Relaxed structures: In0.25Al0.5Ga0.25N/GaN on GaN(0001)

Each layer is strained to the substrate's lattice, and an alloy is one quasirandom cell.

A superlattice of the two layers (Al10Ga31In7N48), relaxed in r2SCAN:
96
Lattice="6.364 0 0 -3.182 5.5114 0 0 0 31.3847" pbc="T T T"
N 1.584 0.806 0.541
N 4.793 0.811 0.529
N 0 3.764 0.61
N 3.194 3.783 0.65
In 3.192 1.815 1.345
Ga -1.566 4.607 1.33
Ga 1.579 4.607 1.294
In 0.003 1.827 1.397
N 1.465 4.641 3.258
N -1.461 4.675 3.335
N 3.162 1.708 3.452
N 0.031 1.848 3.537
Al 0.023 3.696 3.993
In 3.168 3.7 4.037
Al 1.607 0.92 4.054
Ga 4.764 0.891 4.091
N 1.639 1.037 5.931
N 0.15 3.66 5.879
N 4.741 0.888 6.074
N 3.06 3.604 6.148
Ga 0.024 1.858 6.615
Al 3.169 1.83 6.678
In -1.551 4.593 6.674
Al 1.582 4.579 6.679
N 3.168 1.832 8.591
N 0.001 1.851 8.599
N 1.568 4.58 8.573
N -1.594 4.581 8.769
Al 4.768 0.903 9.145
Al 1.581 0.918 9.205
Al 0.006 3.679 9.234
Al 3.156 3.679 9.217
N 1.571 0.835 11.043
N 4.783 0.816 11.001
N 0.002 3.76 11.105
N 3.168 3.776 11.12
Ga -1.581 4.613 11.788
Ga 1.57 4.611 11.799
In -0.014 1.833 11.91
In 3.187 1.819 11.858
N 1.455 4.641 13.768
N -1.47 4.68 13.788
N 3.144 1.718 13.967
N 0.031 1.862 14.045
Al -0.009 3.714 14.499
In 3.178 3.719 14.535
Al 1.595 0.898 14.551
Ga 4.76 0.899 14.568
N 1.586 0.9 16.447
N -0.005 3.694 16.413
N 4.768 0.905 16.51
N 3.176 3.677 16.646
Ga 0.003 1.848 17.094
Ga 3.167 1.814 17.151
Ga -1.575 4.599 17.162
Ga 1.564 4.592 17.172
N 0 1.842 19.057
N 3.175 1.826 19.094
N -1.583 4.596 19.1
N 1.576 4.593 19.107
Ga 1.583 0.921 19.727
Ga 4.774 0.922 19.72
Ga -0.004 3.667 19.736
Ga 3.179 3.671 19.711
N 1.586 0.92 21.669
N 4.775 0.92 21.665
N -0.002 3.67 21.676
N 3.181 3.673 21.661
Ga -0.002 1.835 22.311
Ga 3.181 1.837 22.299
Ga -1.595 4.592 22.301
Ga 1.592 4.593 22.299
N 3.183 1.835 24.244
N -1.591 4.594 24.246
N 1.592 4.594 24.244
N 0 1.835 24.252
Ga 1.593 0.919 24.885
Ga 4.772 0.918 24.886
Ga 0.001 3.675 24.877
Ga 3.183 3.673 24.877
N 1.596 0.919 26.831
N 4.774 0.919 26.834
N 0.003 3.674 26.818
N 3.185 3.672 26.818
Ga 0.004 1.842 27.461
Ga 3.184 1.844 27.47
Ga -1.589 4.587 27.452
Ga 1.595 4.586 27.455
N 0.006 1.846 29.407
N 3.185 1.849 29.424
N -1.588 4.58 29.39
N 1.598 4.578 29.395
Ga 1.591 0.901 30.018
Ga 4.782 0.903 30.01
Ga 0.002 3.685 30.049
Ga 3.19 3.693 30.07

A superlattice of the two layers (Al12Ga30In6N48), relaxed in r2SCAN:
96
Lattice="6.364 0 0 -3.182 5.5114 0 0 0 31.3847" pbc="T T T"
N 1.47 4.637 0.648
N 3.163 1.704 0.65
N 0.033 1.851 0.737
N -1.461 4.665 0.718
Al 1.609 0.932 1.323
Al 0.024 3.676 1.316
Ga 4.766 0.911 1.368
In 3.17 3.663 1.361
N 1.645 1.055 3.214
N 0.149 3.645 3.202
N 4.741 0.897 3.37
N 3.067 3.603 3.472
Ga 0.027 1.852 3.936
Al 3.172 1.832 3.997
In -1.545 4.609 3.977
Al 1.582 4.58 3.984
N 0.006 1.846 5.925
N 3.17 1.827 5.916
N 1.571 4.58 5.889
N -1.589 4.582 6.084
Al 1.585 0.913 6.538
Al 4.771 0.9 6.471
Al 3.161 3.679 6.536
Al 0.008 3.678 6.56
N 4.786 0.815 8.328
N 1.575 0.831 8.384
N 0.004 3.758 8.441
N 3.175 3.776 8.45
Ga -1.577 4.61 9.138
Ga 1.577 4.613 9.132
In 3.194 1.82 9.193
In -0.015 1.828 9.251
N 1.464 4.645 11.106
N -1.467 4.677 11.167
N 3.159 1.715 11.303
N 0.026 1.854 11.392
Al 0.015 3.705 11.847
Al 1.603 0.917 11.902
Ga 4.76 0.893 11.946
In 3.169 3.708 11.9
N 0.139 3.668 13.748
N 1.634 1.033 13.787
N 4.738 0.889 13.93
N 3.06 3.61 14.019
Al 3.166 1.827 14.531
Ga 0.02 1.856 14.471
Al 1.577 4.586 14.547
In -1.555 4.602 14.577
N 3.165 1.821 16.441
N -0.004 1.843 16.458
N 1.563 4.589 16.45
N -1.599 4.591 16.679
Ga 4.761 0.917 17.113
Ga 3.143 3.654 17.147
Ga 1.58 0.941 17.174
Ga 0.01 3.66 17.185
N 1.582 0.93 19.121
N 4.766 0.917 19.081
N 0.003 3.665 19.127
N 3.16 3.664 19.104
Ga -1.603 4.589 19.727
Ga -0.013 1.831 19.761
Ga 3.179 1.834 19.753
Ga 1.586 4.596 19.754
N -0.007 1.834 21.71
N 3.182 1.835 21.704
N -1.596 4.591 21.69
N 1.588 4.595 21.705
Ga 1.589 0.914 22.341
Ga -0.006 3.676 22.34
Ga 3.181 3.674 22.342
Ga 4.769 0.917 22.354
N 1.594 0.917 24.294
N 4.772 0.918 24.304
N 0.001 3.677 24.294
N 3.183 3.674 24.295
Ga 0.003 1.839 24.931
Ga 3.182 1.84 24.941
Ga -1.591 4.592 24.938
Ga 1.593 4.591 24.941
N 0.007 1.839 26.879
N 3.186 1.842 26.896
N -1.588 4.593 26.891
N 1.598 4.591 26.896
Ga 1.592 0.92 27.526
Ga 4.784 0.923 27.52
Ga 0.003 3.671 27.527
Ga 3.191 3.677 27.548
N 1.59 0.92 29.475
N 4.792 0.927 29.466
N 0.004 3.667 29.476
N 3.196 3.679 29.514
Ga 0.007 1.837 30.144
Ga 3.194 1.817 30.106
Ga -1.564 4.606 30.14
Ga 1.583 4.609 30.105
